Relaxed crystal structures

MgHgSiS4 (I-4), relaxed in r2SCAN+rVV10:
{"group": "I-4", "cell": {"a": 5.401, "c": 10.669}, "sites": [["Hg", "2a", 0, 0, 0], ["Si", "2b", 0, 0, 0.5], ["Mg", "2c", 0, 0.5, 0.25], ["S", "8g", 0.1972, 0.2333, 0.6268]]}

SrHgSiS4 (I-4), relaxed in r2SCAN+rVV10:
{"group": "I-4", "cell": {"a": 6.569, "c": 7.628}, "sites": [["Sr", "2a", 0, 0, 0], ["Si", "2b", 0, 0, 0.5], ["Hg", "2c", 0, 0.5, 0.25], ["S", "8g", 0.1781, 0.1997, 0.6574]]}

HgZnSiS4 (I-4), relaxed in r2SCAN+rVV10:
{"group": "I-4", "cell": {"a": 5.672, "c": 9.658}, "sites": [["Hg", "2a", 0, 0, 0], ["Zn", "2b", 0, 0, 0.5], ["Si", "2c", 0, 0.5, 0.25], ["S", "8g", 0.2521, 0.2146, 0.6423]]}

MgHgSiS4 (I-4), relaxed in r2SCAN+rVV10:
{"group": "I-4", "cell": {"a": 5.84, "c": 9.699}, "sites": [["Hg", "2a", 0, 0, 0], ["Mg", "2b", 0, 0, 0.5], ["Si", "2c", 0, 0.5, 0.25], ["S", "8g", 0.2673, 0.2172, 0.6432]]}
